Relaxed structures from a DFT study of Ca in place of Pb at the head-to-tail 90° domain wall on (101) in tetragonal PbTiO3

They can include metastable forms and reference structures, such as a clean host or a free molecule. Learned potentials proposed many of the starting structures, and made any amorphous part.

The defect with the wall at one place (CaO156Pb51Ti52), relaxed in r2SCAN+rVV10:
260
Lattice="5.7218 7.7498 0 -5.7218 7.7498 0 3.1135 -0.0001 37.0891" pbc="T T T"
O 1.335 1.938 0.394
O 1.335 5.813 0.394
O 1.335 9.688 0.394
O 1.335 13.563 0.394
O -1.515 5.813 0.451
O 4.206 5.813 0.451
O -1.515 9.688 0.451
O 4.206 9.688 0.451
O -0.066 3.876 1.819
O -0.066 7.751 1.819
O 5.656 7.751 1.819
O -0.066 11.626 1.819
Ti -0.258 1.938 2.078
Ti -0.258 5.813 2.078
Ti -0.258 9.688 2.078
Ti -0.258 13.563 2.078
Pb 2.503 3.876 2.209
Pb -3.219 7.751 2.209
Pb 2.502 7.751 2.209
Pb 2.503 11.626 2.209
O 1.283 1.938 3.255
O -1.578 5.813 3.27
O 1.283 5.813 3.256
O 4.144 5.813 3.27
O -1.578 9.688 3.27
O 1.283 9.688 3.256
O 4.144 9.688 3.27
O 1.283 13.563 3.255
O 2.599 3.876 4.673
O -3.123 7.751 4.673
O 2.599 7.751 4.673
O 2.599 11.625 4.673
Ti -3.372 5.813 4.942
Ti 2.349 5.813 4.943
Ti -3.372 9.688 4.942
Ti 2.349 9.688 4.943
Pb -0.629 3.875 5.056
Pb -0.628 7.751 5.056
Pb 5.093 7.751 5.056
Pb -0.629 11.626 5.056
O 1.04 1.938 6.12
O -1.813 5.813 6.115
O 1.04 5.813 6.12
O 3.908 5.814 6.116
O -1.813 9.688 6.115
O 1.04 9.688 6.121
O 3.908 9.688 6.116
O 1.04 13.563 6.12
O -0.507 3.875 7.54
O -0.507 7.751 7.54
O 5.215 7.751 7.541
O -0.507 11.626 7.54
Ti -0.765 1.938 7.803
Ti -0.764 5.813 7.802
Ti -0.765 9.688 7.802
Ti -0.765 13.563 7.803
Pb 1.978 3.876 7.924
Pb -3.743 7.75 7.923
Pb 1.978 7.751 7.925
Pb 1.978 11.625 7.924
O 0.804 1.939 8.972
O -2.07 5.812 8.983
O 0.804 5.813 8.973
O 3.653 5.814 8.987
O -2.07 9.689 8.983
O 0.804 9.688 8.973
O 3.653 9.687 8.987
O 0.804 13.562 8.972
O 2.102 3.877 10.402
O -3.619 7.75 10.399
O 2.101 7.75 10.401
O 2.102 11.624 10.402
Ti 1.846 1.938 10.664
Ti 1.844 5.813 10.665
Ti 1.844 9.688 10.665
Ti 1.846 13.563 10.664
Pb -1.136 3.873 10.783
Pb -1.136 7.75 10.78
Pb 4.586 7.75 10.787
Pb -1.136 11.628 10.783
O 0.536 1.936 11.84
O -2.309 5.812 11.833
O 0.532 5.813 11.84
O 3.408 5.817 11.844
O -2.309 9.689 11.833
O 0.532 9.688 11.84
O 3.408 9.684 11.844
O 0.536 13.565 11.84
O -1.01 3.872 13.26
O -1.01 7.75 13.26
O 4.716 7.75 13.271
O -1.01 11.629 13.26
Ti -1.252 5.811 13.522
Ti 4.465 5.813 13.533
Ti -1.252 9.69 13.522
Ti 4.465 9.688 13.533
Pb 1.481 3.876 13.64
Pb -4.242 7.75 13.633
Pb 1.473 7.75 13.636
Pb 1.481 11.625 13.64
O 0.314 1.945 14.687
O -2.565 5.804 14.707
O 0.309 5.81 14.684
O 3.159 5.812 14.727
O -2.565 9.697 14.707
O 0.31 9.691 14.684
O 3.159 9.689 14.727
O 0.314 13.556 14.687
O 1.626 3.881 16.115
O -4.1 7.75 16.096
O 1.616 7.75 16.102
O 1.626 11.619 16.115
Ti 1.435 1.937 16.382
Ti 1.448 5.82 16.386
Ti 1.448 9.68 16.386
Ti 1.435 13.563 16.382
Pb 4.18 3.857 16.474
Pb -1.544 7.75 16.451
Pb 4.189 7.75 16.479
Pb 4.18 11.643 16.475
O -2.771 5.811 17.511
O -2.771 9.69 17.511
O 0.068 1.925 17.562
O 0.076 5.84 17.561
O 2.912 5.86 17.566
O 2.912 9.641 17.567
O 0.076 9.66 17.561
O 0.068 13.577 17.563
O 4.373 3.87 18.942
O -1.372 7.75 18.914
O 4.321 7.75 18.947
O 4.373 11.63 18.942
Ti -1.154 5.829 19.192
Ti 4.535 5.822 19.204
Ti -1.154 9.672 19.192
Ti 4.535 9.679 19.204
Pb 1.792 3.876 19.329
Pb -3.935 7.75 19.333
Pb 1.792 11.624 19.329
Ca 1.861 7.75 19.382
O 0.214 5.902 20.323
O 0.215 9.598 20.323
O 3.037 1.93 20.382
O 3.006 5.826 20.363
O 5.875 5.832 20.38
O 3.007 9.675 20.364
O 5.875 9.669 20.38
O 3.036 13.571 20.382
O 1.688 3.878 21.769
O 1.713 7.75 21.781
O 7.423 7.75 21.796
O 1.688 11.623 21.769
Ti 1.948 5.829 22.039
Ti 1.948 9.672 22.039
Ti 1.95 1.941 22.053
Ti 1.95 13.56 22.053
Pb -0.798 3.865 22.175
Pb -0.79 7.75 22.15
Pb 4.926 7.75 22.164
Pb -0.799 11.636 22.175
O 3.25 1.948 23.24
O 0.378 5.815 23.207
O 3.256 5.808 23.223
O 6.106 5.806 23.222
O 0.378 9.686 23.207
O 3.256 9.693 23.224
O 6.106 9.695 23.222
O 3.25 13.553 23.24
O 4.803 3.876 24.641
O -0.922 7.75 24.643
O 4.807 7.75 24.648
O 4.803 11.625 24.641
Ti -0.664 5.815 24.902
Ti 5.06 5.814 24.911
Ti -0.664 9.686 24.902
Ti 5.06 9.687 24.911
Pb 2.315 3.878 25.027
Pb -3.405 7.75 25.029
Pb 2.315 7.75 25.028
Pb 2.314 11.623 25.027
O 3.495 1.94 26.08
O 0.644 5.815 26.08
O 3.494 5.812 26.079
O 6.367 5.812 26.09
O 0.644 9.686 26.08
O 3.494 9.688 26.079
O 6.367 9.69 26.09
O 3.495 13.561 26.08
O 2.192 3.877 27.507
O 2.192 7.75 27.503
O 7.915 7.75 27.506
O 2.192 11.624 27.507
Ti 2.451 1.939 27.767
Ti 2.45 5.813 27.769
Ti 2.45 9.688 27.769
Ti 2.451 13.562 27.767
Pb -0.293 3.877 27.888
Pb -0.294 7.75 27.886
Pb 5.43 7.751 27.89
Pb -0.293 11.624 27.888
O 3.756 1.939 28.949
O 0.882 5.814 28.937
O 3.756 5.814 28.949
O 6.605 5.813 28.939
O 0.882 9.687 28.937
O 3.756 9.687 28.949
O 6.605 9.688 28.939
O 3.756 13.562 28.949
O 5.306 3.875 30.366
O -0.417 7.75 30.366
O 5.306 7.751 30.367
O 5.306 11.626 30.366
Ti -0.16 5.813 30.629
Ti 5.563 5.813 30.63
Ti -0.16 9.688 30.629
Ti 5.562 9.688 30.63
Pb 2.821 3.875 30.748
Pb -2.901 7.75 30.747
Pb 2.821 7.75 30.749
Pb 2.821 11.626 30.748
O 3.995 1.938 31.801
O 1.15 5.813 31.807
O 3.995 5.813 31.801
O 6.872 5.813 31.808
O 1.15 9.688 31.807
O 3.995 9.688 31.801
O 6.872 9.689 31.808
O 3.995 13.563 31.801
O 2.695 3.876 33.227
O 2.695 7.751 33.227
O 8.417 7.751 33.227
O 2.695 11.625 33.227
Ti 2.938 1.938 33.491
Ti 2.939 5.813 33.491
Ti 2.939 9.688 33.491
Ti 2.938 13.563 33.491
Pb 0.203 3.876 33.602
Pb 0.203 7.751 33.602
Pb 5.925 7.751 33.602
Pb 0.203 11.625 33.602
O 4.255 1.938 34.673
O 1.377 5.813 34.657
O 4.255 5.813 34.674
O 7.099 5.813 34.657
O 1.377 9.688 34.657
O 4.255 9.688 34.674
O 7.099 9.688 34.657
O 4.255 13.563 34.673
O 5.781 3.876 36.069
O 0.059 7.751 36.069
O 5.781 7.751 36.069
O 5.781 11.626 36.069
Ti 0.236 5.813 36.348
Ti 5.957 5.813 36.348
Ti 0.236 9.688 36.348
Ti 5.957 9.688 36.348
Pb 3.212 3.876 36.434
Pb -2.509 7.751 36.433
Pb 3.212 7.751 36.434
Pb 3.212 11.626 36.434

The defect with the wall at one place (CaO156Pb51Ti52), relaxed in r2SCAN+rVV10:
260
Lattice="5.7218 7.7498 0 -5.7218 7.7498 0 2.8701 -0.0001 37.0891" pbc="T T T"
O 1.341 1.938 0.393
O 1.341 5.813 0.393
O 1.341 9.688 0.393
O 1.341 13.563 0.393
O -1.509 5.813 0.45
O 4.213 5.813 0.45
O -1.509 9.688 0.45
O 4.213 9.688 0.45
O -0.059 3.876 1.819
O -0.06 7.751 1.819
O 5.662 7.751 1.819
O -0.059 11.626 1.819
Ti -0.251 1.939 2.079
Ti -0.251 5.814 2.079
Ti -0.251 9.688 2.079
Ti -0.251 13.563 2.079
Pb 2.51 3.876 2.211
Pb -3.212 7.751 2.211
Pb 2.51 7.751 2.211
Pb 2.51 11.626 2.211
O 1.289 1.938 3.256
O -1.572 5.813 3.269
O 1.288 5.814 3.256
O 4.15 5.813 3.269
O -1.572 9.688 3.269
O 1.288 9.688 3.256
O 4.15 9.688 3.269
O 1.288 13.563 3.256
O 2.604 3.876 4.674
O -3.117 7.751 4.674
O 2.605 7.751 4.674
O 2.604 11.626 4.674
Ti -3.367 5.813 4.945
Ti 2.355 5.814 4.945
Ti -3.367 9.688 4.945
Ti 2.355 9.688 4.945
Pb -0.622 3.876 5.059
Pb -0.622 7.751 5.059
Pb 5.1 7.751 5.059
Pb -0.622 11.626 5.059
O 1.046 1.939 6.123
O -1.807 5.813 6.116
O 1.046 5.814 6.123
O 3.915 5.813 6.116
O -1.807 9.688 6.116
O 1.046 9.688 6.123
O 3.915 9.689 6.116
O 1.046 13.563 6.123
O -0.503 3.876 7.542
O -0.504 7.751 7.541
O 5.218 7.751 7.542
O -0.503 11.625 7.542
Ti -0.76 1.939 7.806
Ti -0.76 5.814 7.806
Ti -0.76 9.688 7.806
Ti -0.76 13.563 7.806
Pb 1.983 3.876 7.93
Pb -3.738 7.751 7.93
Pb 1.983 7.751 7.93
Pb 1.983 11.625 7.93
O 0.806 1.938 8.978
O -2.068 5.813 8.984
O 0.805 5.815 8.98
O 3.655 5.813 8.985
O -2.068 9.689 8.984
O 0.805 9.687 8.98
O 3.655 9.689 8.985
O 0.806 13.563 8.978
O 2.105 3.876 10.405
O -3.616 7.751 10.405
O 2.109 7.751 10.407
O 2.105 11.625 10.405
Ti 1.849 1.939 10.67
Ti 1.85 5.814 10.671
Ti 1.85 9.688 10.671
Ti 1.849 13.563 10.67
Pb -1.13 3.877 10.788
Pb -1.131 7.751 10.789
Pb 4.593 7.751 10.788
Pb -1.129 11.625 10.788
O 0.542 1.939 11.85
O -2.304 5.812 11.835
O 3.419 5.81 11.836
O -2.303 9.689 11.835
O 3.419 9.692 11.836
O 0.542 13.562 11.85
O 0.546 5.818 11.855
O 0.546 9.684 11.855
O -1.004 3.879 13.266
O -1.012 7.751 13.263
O 4.709 7.751 13.265
O -1.004 11.623 13.266
Ti -1.259 5.813 13.532
Ti 4.465 5.812 13.529
Ti -1.259 9.688 13.532
Ti 4.465 9.69 13.529
Pb -4.24 7.751 13.647
Pb 1.475 7.75 13.65
Pb 1.479 3.876 13.655
Pb 1.479 11.625 13.656
O 0.302 1.938 14.702
O -2.583 5.806 14.697
O 0.296 5.825 14.719
O 3.146 5.805 14.702
O -2.583 9.695 14.697
O 0.296 9.676 14.72
O 3.146 9.696 14.702
O 0.302 13.563 14.702
O 1.601 3.877 16.13
O -4.106 7.75 16.11
O 1.641 7.75 16.142
O 1.601 11.624 16.131
Ti 1.398 1.935 16.395
Ti 1.405 5.821 16.402
Ti 1.405 9.68 16.402
Ti 1.398 13.566 16.395
Pb 4.128 3.878 16.488
Pb -1.583 7.75 16.487
Pb 4.16 7.75 16.47
Pb 4.128 11.623 16.488
O -2.767 5.816 17.523
O 2.951 5.803 17.524
O -2.767 9.684 17.523
O 2.951 9.697 17.524
O 0.063 1.917 17.581
O 0.12 5.885 17.64
O 0.12 9.615 17.64
O 0.063 13.584 17.581
O 4.31 3.87 18.945
O -1.415 7.75 18.943
O 4.207 7.75 18.916
O 4.309 11.63 18.945
Ti -1.398 5.821 19.217
Ti 4.275 5.826 19.201
Ti -1.398 9.68 19.217
Ti 4.275 9.675 19.201
Pb 1.431 3.866 19.326
Pb 7.173 7.751 19.338
Pb 1.431 11.635 19.325
Ca 1.412 7.75 19.354
O 2.786 5.846 20.329
O 2.786 9.655 20.329
O 2.845 1.929 20.382
O 5.684 5.848 20.37
O 0.007 5.857 20.37
O 0.007 9.643 20.37
O 5.684 9.652 20.37
O 2.845 13.572 20.383
O 1.457 11.627 21.75
O 1.457 3.873 21.75
O 1.458 7.75 21.757
O 7.197 7.75 21.785
Ti 1.698 1.94 22.046
Ti 1.68 5.831 22.016
Ti 1.681 9.67 22.016
Ti 1.698 13.56 22.046
Pb -1.059 3.866 22.168
Pb -1.055 7.75 22.154
Pb 4.664 7.75 22.153
Pb -1.059 11.635 22.168
O 3.006 1.95 23.23
O 0.14 5.809 23.21
O 3.005 5.813 23.192
O 5.868 5.807 23.218
O 0.14 9.691 23.21
O 3.005 9.687 23.192
O 5.869 9.693 23.218
O 3.006 13.55 23.23
O 4.554 3.879 24.633
O -1.168 7.75 24.637
O 4.557 7.75 24.634
O 4.553 11.622 24.633
Ti -0.912 5.813 24.899
Ti 4.814 5.815 24.904
Ti -0.912 9.688 24.898
Ti 4.814 9.685 24.904
Pb 2.067 3.881 25.017
Pb 2.067 7.75 25.014
Pb -3.653 7.75 25.025
Pb 2.067 11.619 25.017
O 3.246 1.94 26.072
O 0.394 5.812 26.078
O 3.243 5.815 26.065
O 6.118 5.813 26.085
O 0.394 9.688 26.078
O 3.243 9.685 26.065
O 6.118 9.687 26.085
O 3.246 13.56 26.072
O 1.947 3.877 27.497
O 1.945 7.75 27.493
O 7.67 7.75 27.499
O 1.946 11.623 27.497
Ti 2.205 1.939 27.762
Ti 2.203 5.814 27.761
Ti 2.203 9.687 27.761
Ti 2.205 13.561 27.762
Pb -0.54 3.876 27.885
Pb -0.54 7.75 27.882
Pb 5.183 7.75 27.887
Pb -0.539 11.624 27.885
O 3.512 1.939 28.942
O 0.638 5.814 28.932
O 3.511 5.814 28.939
O 6.361 5.812 28.934
O 0.638 9.687 28.932
O 3.511 9.686 28.939
O 6.361 9.688 28.934
O 3.512 13.561 28.942
O 5.063 3.875 30.36
O -0.66 7.75 30.36
O 5.064 7.75 30.361
O 5.063 11.625 30.36
Ti -0.403 5.813 30.626
Ti 5.32 5.813 30.627
Ti -0.403 9.688 30.626
Ti 5.32 9.688 30.627
Pb 2.578 3.876 30.745
Pb -3.144 7.751 30.744
Pb 2.578 7.75 30.745
Pb 2.578 11.625 30.745
O 3.753 1.938 31.796
O 0.908 5.813 31.802
O 3.753 5.813 31.796
O 6.63 5.812 31.804
O 0.908 9.688 31.802
O 3.753 9.688 31.796
O 6.63 9.688 31.804
O 3.753 13.563 31.796
O 2.455 3.876 33.223
O 2.455 7.75 33.222
O 8.177 7.75 33.223
O 2.455 11.625 33.223
Ti 2.698 1.938 33.489
Ti 2.699 5.813 33.489
Ti 2.699 9.688 33.489
Ti 2.698 13.563 33.489
Pb -0.037 3.876 33.602
Pb -0.037 7.751 33.602
Pb 5.684 7.751 33.602
Pb -0.037 11.625 33.602
O 4.016 1.938 34.67
O 1.138 5.813 34.655
O 4.016 5.813 34.67
O 6.86 5.813 34.655
O 1.138 9.688 34.655
O 4.016 9.688 34.67
O 6.86 9.688 34.655
O 4.016 13.563 34.67
O 5.544 3.876 36.067
O -0.178 7.751 36.066
O 5.544 7.751 36.067
O 5.544 11.626 36.067
Ti -0.002 5.813 36.347
Ti 5.72 5.813 36.347
Ti -0.002 9.688 36.347
Ti 5.72 9.688 36.347
Pb 2.975 3.876 36.434
Pb -2.747 7.751 36.434
Pb 2.975 7.751 36.434
Pb 2.975 11.626 36.434

The defect with the wall at one place (CaO156Pb51Ti52), relaxed in r2SCAN+rVV10:
260
Lattice="5.7218 7.7498 0 -5.7218 7.7498 0 2.6089 -0.0001 37.0891" pbc="T T T"
O 1.334 1.938 0.392
O -1.516 5.813 0.45
O 1.334 5.813 0.392
O 4.206 5.813 0.45
O -1.516 9.688 0.45
O 1.334 9.688 0.392
O 4.206 9.688 0.45
O 1.334 13.563 0.392
O -0.066 3.876 1.817
O -0.066 7.751 1.817
O 5.656 7.751 1.817
O -0.066 11.625 1.817
Ti -0.258 1.938 2.076
Ti -0.258 5.813 2.076
Ti -0.258 9.688 2.076
Ti -0.258 13.563 2.076
Pb 2.502 3.876 2.207
Pb -3.22 7.751 2.207
Pb 2.502 7.751 2.207
Pb 2.502 11.626 2.207
O 1.283 1.938 3.253
O -1.578 5.813 3.267
O 1.283 5.813 3.253
O 4.144 5.813 3.268
O -1.578 9.688 3.267
O 1.283 9.688 3.253
O 4.144 9.688 3.267
O 1.283 13.563 3.253
O 2.601 3.876 4.67
O -3.121 7.751 4.67
O 2.601 7.751 4.671
O 2.601 11.626 4.67
Ti -3.37 5.813 4.94
Ti 2.352 5.813 4.94
Ti -3.37 9.688 4.94
Ti 2.352 9.688 4.94
Pb -0.626 3.876 5.052
Pb -0.626 7.751 5.052
Pb 5.096 7.751 5.052
Pb -0.626 11.626 5.052
O 1.044 1.939 6.119
O -1.81 5.813 6.111
O 1.044 5.813 6.119
O 3.913 5.813 6.111
O -1.81 9.688 6.111
O 1.044 9.688 6.119
O 3.913 9.689 6.111
O 1.044 13.563 6.119
O -0.503 3.876 7.536
O -0.503 7.751 7.535
O 5.218 7.751 7.536
O -0.503 11.625 7.536
Ti -0.76 1.939 7.798
Ti -0.761 5.814 7.798
Ti -0.761 9.688 7.798
Ti -0.76 13.563 7.798
Pb 1.983 3.876 7.921
Pb -3.739 7.751 7.922
Pb 1.983 7.751 7.92
Pb 1.983 11.626 7.921
O 0.806 1.939 8.972
O -2.067 5.813 8.978
O 0.806 5.814 8.973
O 3.655 5.813 8.978
O -2.067 9.688 8.978
O 0.806 9.687 8.974
O 3.655 9.689 8.978
O 0.806 13.563 8.972
O 2.109 3.876 10.398
O -3.615 7.751 10.398
O 2.113 7.751 10.398
O 2.108 11.626 10.398
Ti 1.851 1.939 10.662
Ti 1.854 5.814 10.66
Ti 1.854 9.688 10.66
Ti 1.851 13.562 10.662
Pb -1.126 3.88 10.778
Pb -1.129 7.751 10.782
Pb 4.597 7.751 10.777
Pb -1.126 11.622 10.778
O 0.546 1.941 11.843
O -2.301 5.814 11.829
O 0.553 5.819 11.848
O 3.425 5.811 11.824
O -2.301 9.687 11.829
O 0.553 9.682 11.849
O 3.425 9.691 11.824
O 0.546 13.56 11.843
O -1 3.882 13.255
O -1.009 7.751 13.259
O 4.719 7.751 13.258
O -1 11.619 13.255
Ti -1.263 5.814 13.526
Ti 4.469 5.81 13.514
Ti -1.263 9.688 13.526
Ti 4.469 9.692 13.514
Pb 1.482 3.883 13.648
Pb -4.237 7.751 13.639
Pb 1.479 7.751 13.636
Pb 1.482 11.618 13.648
O 0.306 1.945 14.693
O -2.583 5.804 14.691
O 0.294 5.823 14.718
O 3.153 5.802 14.685
O -2.583 9.697 14.691
O 0.294 9.678 14.718
O 3.153 9.699 14.685
O 0.306 13.557 14.694
O 1.606 3.885 16.137
O -4.114 7.751 16.107
O 1.649 7.751 16.115
O 1.606 11.616 16.137
Ti 1.376 1.939 16.379
Ti 1.377 5.832 16.393
Ti 1.377 9.669 16.393
Ti 1.376 13.562 16.379
Pb -1.629 3.867 16.494
Pb -1.613 7.751 16.504
Pb 4.143 7.751 16.461
Pb -1.629 11.634 16.494
O -2.775 5.824 17.53
O 2.959 5.816 17.508
O -2.775 9.677 17.53
O 2.959 9.686 17.508
O 0.062 1.932 17.563
O 0.13 5.919 17.647
O 0.13 9.582 17.648
O 0.063 13.57 17.564
O 4.213 7.75 18.916
O -1.499 3.875 18.953
O -1.474 7.75 18.975
O -1.498 11.626 18.953
Ti 4.032 5.829 19.222
Ti 4.032 9.672 19.222
Pb 1.067 3.873 19.316
Ti -1.659 5.823 19.251
Pb 6.801 7.75 19.325
Ti -1.659 9.678 19.251
Pb 1.067 11.627 19.317
Ca 0.993 7.75 19.36
O 2.6 5.899 20.332
O 2.6 9.602 20.332
O 2.668 1.926 20.414
O -0.181 5.819 20.387
O 5.518 5.83 20.378
O -0.181 9.682 20.387
O 5.518 9.671 20.378
O 2.668 13.575 20.414
O 1.241 3.877 21.765
O 1.19 7.75 21.772
O 6.957 7.75 21.801
O 1.241 11.624 21.765
Ti 1.434 1.94 22.048
Ti 1.412 5.831 22.017
Ti 1.412 9.669 22.017
Ti 1.434 13.56 22.049
Pb 4.397 3.877 22.181
Pb -1.332 7.75 22.176
Pb 4.393 7.75 22.172
Pb 4.396 11.623 22.18
O 2.751 1.947 23.238
O -0.112 5.802 23.223
O 2.751 5.826 23.191
O 5.618 5.802 23.23
O -0.112 9.698 23.224
O 2.751 9.675 23.191
O 5.618 9.699 23.229
O 2.751 13.554 23.238
O 4.29 3.879 24.642
O -1.423 7.75 24.643
O 4.302 7.75 24.636
O 4.289 11.621 24.641
Ti -1.174 5.812 24.908
Ti 4.554 5.814 24.91
Ti -1.174 9.688 24.908
Ti 4.554 9.686 24.91
Pb 1.807 3.881 25.015
Pb 1.808 7.75 25.011
Pb -3.914 7.75 25.023
Pb 1.807 11.62 25.015
O 2.985 1.938 26.078
O 0.132 5.811 26.088
O 2.982 5.818 26.069
O 5.856 5.813 26.092
O 0.132 9.689 26.089
O 2.982 9.682 26.069
O 5.856 9.688 26.092
O 2.985 13.562 26.078
O 1.686 3.877 27.501
O 1.681 7.75 27.5
O 7.407 7.75 27.506
O 1.685 11.624 27.501
Ti 1.942 1.939 27.766
Ti 1.94 5.814 27.763
Ti 1.94 9.687 27.763
Ti 1.942 13.561 27.766
Pb -0.801 3.876 27.889
Pb -0.801 7.75 27.887
Pb 4.921 7.75 27.891
Pb -0.801 11.624 27.889
O 3.249 1.939 28.947
O 0.376 5.813 28.938
O 3.248 5.815 28.942
O 6.098 5.811 28.94
O 0.376 9.688 28.938
O 3.248 9.686 28.942
O 6.098 9.69 28.94
O 3.249 13.561 28.947
O 4.798 3.876 30.366
O -0.924 7.75 30.366
O 4.8 7.75 30.366
O 4.798 11.625 30.366
Ti -0.667 5.813 30.629
Ti 5.056 5.813 30.63
Ti -0.667 9.688 30.629
Ti 5.056 9.688 30.63
Pb 2.315 3.876 30.746
Pb -3.407 7.75 30.746
Pb 2.314 7.751 30.746
Pb 2.314 11.625 30.745
O 3.488 1.938 31.799
O 0.643 5.813 31.807
O 3.488 5.814 31.799
O 6.366 5.813 31.808
O 0.643 9.687 31.807
O 3.488 9.687 31.799
O 6.365 9.688 31.808
O 3.488 13.563 31.799
O 2.189 3.876 33.226
O 2.188 7.75 33.226
O 7.91 7.75 33.226
O 2.189 11.625 33.225
Ti 2.432 1.938 33.49
Ti 2.432 5.813 33.49
Ti 2.431 9.688 33.49
Ti 2.431 13.563 33.49
Pb -0.303 3.876 33.602
Pb -0.303 7.75 33.601
Pb 5.418 7.75 33.602
Pb -0.304 11.625 33.602
O 3.748 1.938 34.672
O 0.871 5.813 34.656
O 3.748 5.813 34.672
O 6.593 5.813 34.656
O 0.871 9.688 34.656
O 3.748 9.688 34.671
O 6.593 9.688 34.656
O 3.748 13.563 34.672
O 5.275 3.875 36.067
O -0.447 7.75 36.067
O 5.275 7.75 36.067
O 5.275 11.625 36.067
Ti -0.27 5.813 36.347
Ti 5.452 5.813 36.347
Ti -0.27 9.688 36.347
Ti 5.452 9.688 36.347
Pb 2.707 3.875 36.431
Pb -3.015 7.75 36.432
Pb 2.707 7.751 36.431
Pb 2.707 11.626 36.431
